Relaxed structures from a DFT study of interstitial C in C (Fd-3m)

They can include metastable forms and reference structures, such as a clean host or a free molecule. Learned potentials proposed many of the starting structures, and made any amorphous part.

A periodic cell (C257), relaxed in HSE06:
257
Lattice="-7.0907 7.0907 7.0907 7.0907 -7.0907 7.0907 7.0907 7.0907 -7.0907" pbc="T T T"
C 6.212 6.208 -6.206
C 7.099 5.326 -5.317
C 5.325 7.091 -5.318
C 6.219 4.449 -4.43
C 9.748 4.432 -4.432
C 4.439 6.211 -4.428
C 4.442 9.728 -4.43
C 7.093 3.549 -3.545
C 3.555 3.58 -3.534
C 5.328 5.329 -3.539
C 3.55 7.092 -3.539
C 3.552 10.603 -3.537
C 6.206 2.662 -2.658
C 4.439 4.45 -2.65
C 7.981 4.427 -2.658
C 2.662 6.211 -2.651
C 4.438 7.975 -2.651
C 2.661 2.717 -2.622
C 6.213 6.209 -2.65
C 2.66 9.728 -2.648
C 3.541 1.786 -1.77
C 5.32 3.549 -1.77
C 8.865 3.513 -1.794
C 1.775 3.577 -1.75
C 3.551 5.329 -1.762
C 7.096 5.318 -1.762
C 1.772 7.091 -1.764
C 5.328 7.095 -1.762
C 3.547 8.856 -1.765
C 1.769 10.604 -1.75
C 7.975 2.638 -0.897
C 11.53 2.641 -0.894
C 0.89 2.664 -0.887
C 4.431 2.662 -0.884
C 2.66 4.449 -0.871
C 6.208 4.427 -0.882
C 9.752 4.374 -0.923
C 0.883 6.208 -0.878
C 4.44 6.209 -0.877
C 2.66 7.973 -0.878
C 0.884 9.733 -0.871
C 2.654 11.518 -0.887
C 8.872 5.217 -0.051
C 1.773 1.774 -0.002
C 5.31 1.765 -0.002
C 8.864 1.758 -0.006
C 12.418 1.762 -0.006
C 0.003 3.542 0
C 3.545 3.549 0.004
C 7.082 3.512 -0.007
C 10.646 3.511 -0.01
C 1.773 5.326 0.01
C 5.328 5.318 0.007
C -0.006 7.09 0.007
C 3.549 7.092 0.007
C 1.771 8.856 0.01
C -0.001 10.632 0.004
C 1.771 12.408 -0.002
C 2.653 -0.884 0.885
C 6.196 -0.879 0.883
C 9.752 -0.879 0.884
C 0.891 0.884 0.885
C 4.423 0.883 0.885
C 7.973 0.879 0.884
C 11.529 0.879 0.883
C -0.872 2.642 0.885
C 6.193 2.638 0.885
C 9.754 2.633 0.882
C 2.657 2.659 0.887
C 0.886 4.432 0.888
C 4.432 4.427 0.891
C 7.963 4.368 0.874
C 2.66 6.207 0.892
C 6.22 6.198 0.906
C 0.884 7.975 0.892
C 4.436 7.98 0.888
C 2.658 9.749 0.888
C -0.888 9.754 0.891
C 0.887 11.523 0.887
C 3.535 -1.765 1.772
C 7.084 -1.758 1.772
C 10.642 -1.758 1.774
C 1.772 0 1.773
C 5.309 0 1.773
C 8.863 0 1.773
C 0.009 1.765 1.772
C 3.535 1.765 1.774
C 7.084 1.758 1.774
C 10.642 1.758 1.772
C -1.751 3.513 1.77
C 1.772 3.545 1.773
C 5.295 3.513 1.776
C 8.863 3.505 1.773
C 7.038 5.217 1.782
C -0.003 5.317 1.772
C 3.547 5.317 1.774
C 1.772 7.091 1.773
C 5.326 7.091 1.773
C -0.003 8.864 1.774
C 3.547 8.864 1.772
C 1.772 10.636 1.773
C -1.751 10.668 1.776
C 6.193 -2.638 2.661
C 9.754 -2.633 2.664
C 0.891 -0.884 2.661
C 4.423 -0.882 2.662
C 7.973 -0.879 2.662
C -0.879 0.883 2.662
C 2.653 0.884 2.661
C 6.196 0.879 2.663
C 9.752 0.879 2.662
C 4.416 2.642 2.661
C 7.972 2.633 2.664
C 0.887 2.659 2.659
C -0.888 4.427 2.655
C 2.658 4.432 2.658
C 6.167 4.374 2.662
C 9.762 4.368 2.673
C 7.924 5.981 2.712
C 0.884 6.207 2.654
C 4.436 6.202 2.658
C -0.892 7.98 2.658
C 2.66 7.975 2.654
C 0.886 9.749 2.658
C -2.623 9.808 2.662
C 1.773 -1.774 3.548
C 5.31 -1.765 3.548
C -1.766 1.765 3.548
C 1.771 1.774 3.548
C -0.001 3.549 3.542
C 3.541 3.542 3.546
C -1.784 5.318 3.539
C 1.771 5.326 3.536
C 5.315 5.304 3.542
C -0.006 7.092 3.539
C 3.549 7.09 3.539
C -1.771 8.877 3.542
C 1.773 8.856 3.536
C 3.545 10.632 3.542
C 7.082 -3.512 3.553
C 8.864 -1.758 3.552
C 0.006 0.001 3.551
C 3.538 -0.001 3.551
C 7.084 -0.001 3.552
C 5.307 1.762 3.552
C 8.862 1.758 3.552
C 7.079 3.511 3.556
C 8.854 5.217 3.598
C 6.208 -4.427 4.428
C 4.431 -2.662 4.43
C 7.975 -2.638 4.443
C 2.657 -0.889 4.437
C 6.196 -0.884 4.44
C 0.887 0.889 4.437
C 4.422 0.882 4.441
C 7.973 0.879 4.44
C 6.195 2.641 4.44
C -0.887 2.662 4.43
C 2.654 2.664 4.433
C -2.664 4.427 4.428
C 0.884 4.449 4.417
C 4.429 4.429 4.432
C -0.896 6.209 4.423
C 2.66 6.208 4.424
C 6.214 6.196 4.422
C -2.67 7.986 4.422
C 0.883 7.973 4.424
C 4.44 7.973 4.423
C 2.66 9.733 4.417
C 7.974 4.374 4.469
C 5.32 -3.549 5.316
C 3.541 -1.786 5.316
C 7.088 -1.765 5.326
C 1.772 0 5.327
C 5.307 -0.004 5.329
C 0.003 1.786 5.316
C 3.538 1.773 5.329
C 7.084 1.762 5.329
C -1.776 3.549 5.316
C 5.315 3.541 5.321
C 1.769 3.577 5.296
C -3.553 5.318 5.308
C -0.007 5.329 5.308
C 3.547 5.326 5.311
C 7.093 5.304 5.321
C -1.784 7.095 5.308
C 1.772 7.091 5.31
C 5.328 7.087 5.308
C -0.003 8.856 5.311
C 3.551 8.852 5.308
C 6.206 -2.662 6.204
C 0.905 -0.892 6.221
C 4.421 -0.895 6.215
C -0.877 0.895 6.215
C 2.639 0.892 6.221
C 6.195 0.882 6.214
C -2.662 2.662 6.204
C 0.883 2.717 6.168
C 4.427 2.664 6.209
C -0.895 4.45 6.197
C 6.203 4.429 6.207
C 2.66 4.453 6.194
C -2.669 6.209 6.196
C 0.882 6.211 6.197
C 4.438 6.207 6.197
C 7.978 6.202 6.2
C -4.434 7.98 6.2
C -0.895 7.975 6.197
C 2.662 7.97 6.197
C 1.763 1.874 7.039
C 5.32 -1.786 7.094
C 0.029 0.022 7.121
C 3.515 -0.022 7.121
C -1.776 1.786 7.094
C 5.307 1.773 7.098
C -3.55 3.549 7.091
C -0.011 3.58 7.08
C 3.552 3.579 7.084
C -1.784 5.329 7.085
C 1.771 5.333 7.085
C 5.324 5.326 7.089
C -7.085 7.09 7.086
C -3.552 7.092 7.086
C -0.006 7.092 7.085
C 3.55 7.09 7.085
C 2.711 -1.11 7.925
C 0.833 1.11 7.925
C 4.468 -2.717 7.975
C 6.199 -0.889 7.979
C 4.415 0.892 7.997
C -0.924 2.717 7.975
C 2.671 2.723 7.964
C -2.675 4.449 7.976
C 0.881 4.457 7.973
C 4.442 4.453 7.976
C 3.596 -1.874 8.855
C 1.772 -0.647 8.864
C 5.308 0 8.864
C 1.772 0.647 8.864
C -0.053 1.874 8.855
C 3.596 1.874 8.873
C -1.795 3.577 8.861
C 1.772 3.586 8.864
C 4.415 -0.892 9.731
C -0.871 0.892 9.731
C -2.659 2.664 9.746
C 2.711 1.11 9.803
C 0.873 2.723 9.763
C 0.029 -0.022 10.606
C 3.515 0.022 10.606
C -1.763 1.773 10.63
C 1.781 1.874 10.688
C 2.639 -0.892 11.507
C 0.905 0.892 11.507
C 1.772 0 12.4
C 0.006 1.773 12.399
C -0.878 0.882 13.287

A periodic cell (C257, charge -1, net moment 1 μB), relaxed in HSE06:
257
Lattice="-7.0907 7.0907 7.0907 7.0907 -7.0907 7.0907 7.0907 7.0907 -7.0907" pbc="T T T"
C 7.09 5.962 -5.318
C 4.467 6.205 -4.457
C 5.366 5.289 -3.577
C 8.813 5.347 -3.577
C 3.565 7.087 -3.556
C 4.449 4.421 -2.668
C 7.955 4.422 -2.67
C 2.673 6.198 -2.672
C 6.225 6.214 -2.67
C 4.438 7.981 -2.664
C 10.633 1.778 -1.777
C 5.323 3.527 -1.766
C 8.855 3.545 -1.78
C 3.559 5.312 -1.784
C 7.09 5.318 -1.778
C 5.325 7.09 -1.78
C 3.547 8.858 -1.777
C 2.651 0.89 -0.881
C 9.749 0.888 -0.886
C 4.431 2.654 -0.882
C 7.972 2.651 -0.884
C 2.667 4.434 -0.895
C 6.205 4.427 -0.889
C 9.739 4.436 -0.894
C 4.441 6.2 -0.894
C 2.666 7.957 -0.897
C 4.43 9.747 -0.886
C 2.64 11.511 -0.878
C 3.524 -0.004 0.011
C 7.088 -0.011 0.013
C 10.64 0.014 0.002
C 1.778 1.807 -0.006
C 5.315 1.765 0.006
C 8.861 1.775 0.001
C 7.089 3.542 -0.001
C 3.552 3.552 -0.001
C 1.778 5.316 -0.007
C 5.324 5.316 -0.004
C 8.856 5.319 -0.004
C 3.555 7.079 -0.007
C 1.78 8.825 -0.015
C 5.319 8.861 0.001
C 3.54 10.622 0.002
C 1.722 12.38 0.032
C 13.278 -0.653 0.814
C 0.902 11.289 0.814
C 2.622 -0.886 0.911
C 6.199 -0.891 0.893
C 9.762 -0.884 0.888
C 4.424 0.888 0.893
C 7.978 0.883 0.889
C 11.493 0.944 0.882
C 0.896 0.953 0.872
C 2.668 2.68 0.885
C 6.204 2.657 0.888
C 9.736 2.675 0.885
C 0.888 4.439 0.883
C 4.439 4.435 0.885
C 7.971 4.433 0.885
C 2.666 6.197 0.883
C 6.209 6.202 0.885
C 0.889 7.95 0.88
C 4.444 7.961 0.885
C 2.687 9.692 0.882
C 3.523 -1.773 1.773
C 7.09 -1.773 1.773
C 10.657 -1.773 1.773
C 5.31 -0.001 1.774
C 8.87 -0.001 1.771
C 1.804 0.095 1.793
C 12.376 0.095 1.752
C -0.001 1.816 1.773
C 3.562 1.803 1.777
C 7.09 1.77 1.773
C 10.618 1.803 1.768
C 1.778 3.561 1.774
C 5.326 3.552 1.774
C 8.854 3.552 1.771
C -0.001 5.318 1.773
C 3.552 5.318 1.773
C 7.09 5.318 1.773
C 1.778 7.075 1.771
C 5.326 7.084 1.771
C -0.001 8.82 1.773
C 3.562 8.833 1.768
C 1.804 10.541 1.752
C -0.001 11.764 1.773
C 2.622 11.521 2.634
C 4.418 -0.884 2.657
C 7.98 -0.891 2.652
C 0.902 -0.653 2.732
C 2.687 0.944 2.663
C 6.202 0.883 2.657
C 9.755 0.888 2.652
C -0.897 0.953 2.673
C 0.889 2.686 2.665
C 4.444 2.675 2.66
C 7.976 2.657 2.657
C -0.89 4.439 2.663
C 2.666 4.439 2.663
C 6.209 4.433 2.66
C 9.741 4.435 2.661
C 0.888 6.197 2.663
C 4.439 6.201 2.661
C 7.971 6.202 2.66
C -0.891 7.95 2.665
C 2.668 7.955 2.66
C 0.896 9.683 2.673
C 4.424 9.748 2.652
C -0.904 11.289 2.732
C 5.308 -1.771 3.537
C 8.872 -1.775 3.537
C 3.54 0.014 3.543
C 7.091 -0.011 3.533
C 5.319 1.775 3.544
C 8.865 1.765 3.539
C 7.091 3.542 3.546
C 5.324 5.319 3.549
C 8.856 5.316 3.549
C 3.552 7.083 3.547
C -3.542 10.622 3.543
C 3.524 10.64 3.534
C 0.007 0.114 3.613
C -1.78 1.807 3.552
C 1.78 1.81 3.561
C 0 3.561 3.554
C 3.555 3.557 3.552
C -1.78 5.316 3.552
C 1.778 5.319 3.552
C -0.002 7.074 3.554
C -1.782 8.825 3.561
C 1.778 8.828 3.552
C -0.009 10.521 3.613
C 6.202 -4.409 4.411
C 4.416 -2.653 4.419
C 7.98 -2.655 4.421
C 2.64 -0.876 4.423
C 6.2 -0.891 4.421
C 4.43 0.888 4.431
C 7.978 0.863 4.411
C -0.889 2.683 4.445
C 2.666 2.678 4.442
C 6.207 2.651 4.429
C 9.749 2.654 4.427
C -2.669 4.434 4.44
C 0.89 4.439 4.442
C 4.441 4.436 4.439
C 7.974 4.427 4.434
C -0.892 6.196 4.442
C 2.667 6.201 4.44
C 6.205 6.208 4.434
C -2.668 7.957 4.442
C 0.887 7.953 4.445
C 4.431 7.982 4.427
C -4.432 9.747 4.431
C 2.651 9.745 4.427
C 0.884 0.955 4.48
C -0.886 9.681 4.48
C 7.086 -5.279 5.288
C 5.308 -3.532 5.304
C 8.866 -3.537 5.31
C 3.529 -1.767 5.307
C 7.09 -1.773 5.308
C 1.766 0.018 5.324
C 5.313 -0.009 5.31
C 8.871 -0.014 5.304
C 7.093 1.733 5.288
C 0.003 1.812 5.348
C 3.547 1.778 5.322
C 5.325 3.545 5.326
C 8.857 3.527 5.312
C -1.778 3.554 5.326
C 1.781 3.559 5.332
C -3.561 5.312 5.329
C -0.001 5.318 5.328
C 3.559 5.324 5.329
C 7.09 5.318 5.323
C -5.327 7.09 5.326
C -1.782 7.076 5.332
C 1.776 7.082 5.326
C 5.323 7.109 5.312
C -0.004 8.823 5.348
C -3.549 8.858 5.322
C 6.205 -6.136 6.156
C 4.423 -4.412 6.194
C 7.978 -4.408 6.191
C 6.199 -2.651 6.194
C 0.883 -0.882 6.202
C 4.422 -0.889 6.196
C 7.981 -0.895 6.194
C -0.883 0.894 6.207
C 2.658 0.891 6.209
C 6.201 0.862 6.191
C 7.975 2.59 6.156
C 0.887 2.681 6.225
C 4.438 2.654 6.209
C -0.891 4.436 6.215
C 2.673 4.438 6.217
C 6.225 4.422 6.215
C -2.675 6.198 6.217
C 0.889 6.199 6.215
C 4.449 6.215 6.213
C 7.955 6.214 6.215
C -0.889 7.954 6.225
C 7.082 -6.977 7.023
C 7.098 3.431 7.023
C 5.309 -5.281 7.075
C 3.534 -3.534 7.084
C 7.089 -3.529 7.082
C 5.311 -1.772 7.084
C 0 0.003 7.09
C 3.537 -0.007 7.089
C 7.091 -0.017 7.082
C 5.311 1.738 7.084
C 1.774 1.78 7.097
C 3.565 3.549 7.102
C 0.001 3.556 7.103
C -1.783 5.316 7.099
C 1.781 5.319 7.099
C 5.366 5.347 7.122
C 6.2 -4.405 7.971
C 4.423 -2.652 7.973
C 2.65 -0.89 7.975
C 6.201 -0.894 7.973
C 0.885 0.888 7.979
C 4.421 0.864 7.976
C 6.193 2.592 7.963
C -0.889 2.662 7.979
C 2.665 2.657 7.984
C -2.673 4.429 7.979
C 0.89 4.436 7.984
C 4.467 4.431 8.002
C 5.311 -3.53 8.862
C 3.537 -1.773 8.863
C 1.763 -0.007 8.865
C 5.311 -0.016 8.865
C 3.527 1.742 8.868
C -0.001 1.775 8.863
C -1.781 3.546 8.862
C 1.779 3.546 8.865
C 5.285 3.45 8.884
C -0.887 0.888 9.748
C 0.887 2.662 9.747
C -0.891 4.436 9.743
C 2.671 4.429 9.748
C 4.421 -4.41 9.751
C 4.423 -0.894 9.753
C 2.645 0.87 9.751
C 4.402 2.601 9.754
C 3.537 -3.539 10.637
C -0.002 0.003 10.637
C 3.534 -0.012 10.643
C -1.776 1.78 10.629
C 1.77 1.77 10.635
C -0.002 3.556 10.623
C 2.648 -0.891 11.53
C 0.882 0.894 11.52

A periodic cell (C257, charge +1, net moment 1 μB), relaxed in DD-r2SCAN (17.3% exact exchange):
257
Lattice="-7.0916 7.0916 7.0916 7.0916 -7.0916 7.0916 7.0916 7.0916 -7.0916" pbc="T T T"
C 6.213 6.209 -6.208
C 7.101 5.328 -5.318
C 5.326 7.092 -5.318
C 6.221 4.45 -4.43
C 4.439 6.212 -4.429
C 4.444 9.73 -4.43
C 10.634 3.546 -3.546
C 3.558 3.577 -3.54
C 7.096 3.552 -3.544
C 5.328 5.329 -3.54
C 3.55 7.092 -3.541
C 5.326 8.856 -3.542
C 3.555 10.604 -3.537
C 6.209 2.663 -2.658
C 4.439 4.448 -2.653
C 7.982 4.431 -2.655
C 2.661 6.211 -2.654
C 4.437 7.976 -2.652
C 2.66 9.732 -2.651
C 2.665 2.703 -2.638
C 6.212 6.21 -2.649
C 3.544 1.781 -1.775
C 5.32 3.548 -1.772
C 8.865 3.523 -1.785
C 1.773 3.569 -1.76
C 3.548 5.327 -1.767
C 7.095 5.319 -1.76
C 1.772 7.092 -1.767
C 5.324 7.094 -1.763
C 3.546 8.858 -1.767
C 1.771 10.615 -1.76
C 7.976 2.64 -0.894
C 11.531 2.644 -0.892
C 0.89 2.66 -0.891
C 4.431 2.66 -0.887
C 2.659 4.443 -0.878
C 6.205 4.427 -0.882
C 9.757 4.388 -0.907
C 0.885 6.208 -0.881
C 4.434 6.208 -0.88
C 2.659 7.975 -0.881
C 0.885 9.74 -0.878
C 4.427 9.755 -0.887
C 2.654 11.523 -0.891
C 1.773 1.772 -0.004
C 5.311 1.764 -0.003
C 8.864 1.759 -0.004
C 0.004 3.54 -0.001
C 3.542 3.546 0.001
C 7.081 3.513 -0.008
C 10.649 3.515 -0.005
C 8.865 5.234 -0.032
C 1.773 5.323 0.006
C 5.317 5.315 0.002
C -0.001 7.091 0.004
C 3.545 7.092 0.004
C 1.772 8.861 0.006
C 0.002 10.638 0.001
C 2.654 -0.883 0.884
C 6.197 -0.88 0.884
C 9.753 -0.88 0.885
C 0.891 0.883 0.884
C 4.423 0.882 0.884
C 7.974 0.88 0.885
C 11.531 0.88 0.884
C -0.87 2.641 0.885
C 6.192 2.638 0.885
C 9.755 2.635 0.883
C 2.656 2.656 0.886
C 0.888 4.43 0.887
C 4.426 4.425 0.889
C 7.959 4.37 0.876
C -0.884 6.202 0.887
C 2.658 6.206 0.89
C 6.199 6.194 0.901
C 0.886 7.978 0.89
C 4.428 7.982 0.887
C -0.881 9.759 0.889
C 2.657 9.753 0.887
C 0.888 11.527 0.886
C 3.535 -1.764 1.773
C 7.084 -1.758 1.773
C 10.644 -1.758 1.773
C 1.772 0 1.773
C 5.31 0 1.773
C 8.864 0 1.773
C 0.009 1.764 1.773
C 3.535 1.764 1.774
C 7.084 1.759 1.773
C 10.644 1.759 1.773
C -1.747 3.513 1.773
C 1.772 3.543 1.773
C 5.292 3.513 1.774
C 8.864 3.507 1.773
C 7.02 5.212 1.769
C 0.002 5.316 1.773
C 3.543 5.316 1.774
C -1.769 7.092 1.773
C 1.772 7.092 1.773
C 5.314 7.092 1.773
C 0.002 8.868 1.774
C 3.543 8.868 1.773
C 1.772 10.64 1.773
C -1.747 10.671 1.774
C 2.656 -2.656 2.661
C 6.192 -2.638 2.662
C 9.755 -2.635 2.663
C 0.891 -0.883 2.662
C 4.423 -0.882 2.662
C 7.974 -0.88 2.662
C -0.879 0.882 2.662
C 2.654 0.883 2.662
C 6.197 0.88 2.663
C 9.753 0.88 2.662
C 4.415 2.641 2.661
C 7.972 2.635 2.663
C 0.888 2.656 2.661
C -0.881 4.425 2.657
C 2.657 4.43 2.66
C 6.16 4.374 2.661
C 9.769 4.37 2.671
C 7.89 6.001 2.68
C 0.886 6.206 2.656
C 4.428 6.202 2.659
C -0.884 7.982 2.659
C 2.658 7.978 2.656
C -2.616 9.809 2.661
C 0.888 9.753 2.66
C 5.311 -1.764 3.55
C 0.002 3.546 3.546
C 3.54 3.54 3.548
C -1.772 5.315 3.544
C 1.772 5.323 3.541
C 5.309 5.305 3.542
C -0.001 7.092 3.542
C 3.545 7.091 3.542
C 7.101 7.078 3.515
C -1.764 8.878 3.542
C 1.773 8.861 3.541
C 7.081 -3.513 3.555
C 1.773 -1.772 3.551
C 8.864 -1.759 3.551
C 0.005 0 3.552
C 3.539 0 3.552
C 7.086 0 3.551
C 1.772 1.772 3.551
C 5.308 1.763 3.552
C 8.863 1.759 3.551
C 7.078 3.515 3.551
C 8.862 5.234 3.578
C 6.205 -4.427 4.429
C 4.431 -2.66 4.433
C 7.976 -2.64 4.44
C 2.658 -0.888 4.441
C 6.199 -0.884 4.439
C 0.887 0.888 4.441
C 4.424 0.882 4.442
C 7.975 0.881 4.438
C 6.197 2.644 4.439
C -0.887 2.66 4.433
C 2.654 2.66 4.437
C -2.661 4.427 4.429
C 0.885 4.443 4.424
C 4.427 4.429 4.433
C -0.889 6.208 4.426
C 2.659 6.208 4.427
C 6.206 6.197 4.421
C -2.662 7.986 4.421
C 0.885 7.975 4.427
C 4.434 7.976 4.426
C 2.659 9.74 4.424
C 7.971 4.388 4.454
C 5.32 -3.548 5.318
C 3.544 -1.781 5.322
C 7.09 -1.766 5.325
C 1.772 0 5.333
C 5.312 -0.002 5.329
C 0.001 1.781 5.322
C 3.541 1.773 5.332
C 7.088 1.765 5.325
C -1.775 3.548 5.318
C 5.316 3.543 5.32
C 1.771 3.569 5.307
C -3.55 5.319 5.306
C -0.004 5.327 5.313
C 3.546 5.326 5.313
C 7.092 5.31 5.316
C -1.779 7.094 5.309
C 1.772 7.092 5.314
C 5.324 7.09 5.309
C -0.002 8.858 5.313
C 3.548 8.856 5.313
C 6.209 -2.663 6.205
C 0.902 -0.887 6.227
C 4.43 -0.895 6.217
C -0.886 0.895 6.217
C 2.643 0.887 6.227
C 6.202 0.884 6.212
C 0.879 2.703 6.184
C 4.431 2.665 6.209
C -0.895 4.448 6.199
C 6.205 4.431 6.205
C 2.66 4.451 6.198
C -2.668 6.21 6.196
C 0.883 6.211 6.2
C 4.437 6.208 6.199
C 7.978 6.204 6.197
C -4.434 7.98 6.197
C -0.893 7.976 6.199
C 2.661 7.972 6.2
C 5.328 -5.329 7.086
C 5.327 -1.786 7.096
C 0.009 0.014 7.123
C 3.535 -0.014 7.123
C -1.783 1.786 7.096
C 5.319 1.777 7.094
C 1.771 1.857 7.06
C -3.552 3.552 7.091
C -0.013 3.577 7.087
C 3.555 3.579 7.083
C -5.32 5.32 7.087
C -1.784 5.329 7.086
C 1.772 5.332 7.088
C 5.326 5.327 7.088
C -7.086 7.091 7.086
C -3.552 7.092 7.086
C -0.006 7.092 7.087
C 3.55 7.091 7.087
C 4.476 -2.717 7.977
C 2.746 -1.09 7.958
C 4.437 0.898 7.993
C 0.798 1.09 7.958
C -0.931 2.717 7.977
C 2.677 2.722 7.968
C -2.677 4.45 7.977
C 0.881 4.456 7.975
C 4.444 4.454 7.976
C 3.616 -1.88 8.869
C 1.772 -0.638 8.865
C 1.772 0.638 8.865
C -0.072 1.88 8.869
C 3.616 1.88 8.861
C -1.8 3.579 8.864
C 1.772 3.585 8.865
C 4.437 -0.898 9.737
C -0.892 0.898 9.737
C -2.666 2.667 9.749
C 2.746 1.09 9.772
C 0.868 2.722 9.762
C 3.535 0.014 10.607
C -1.775 1.777 10.636
C 1.774 1.857 10.67
C 2.643 -0.887 11.502
C 0.902 0.887 11.502
C 1.772 0 12.397
C 0.003 1.773 12.398
C -0.879 0.882 13.287
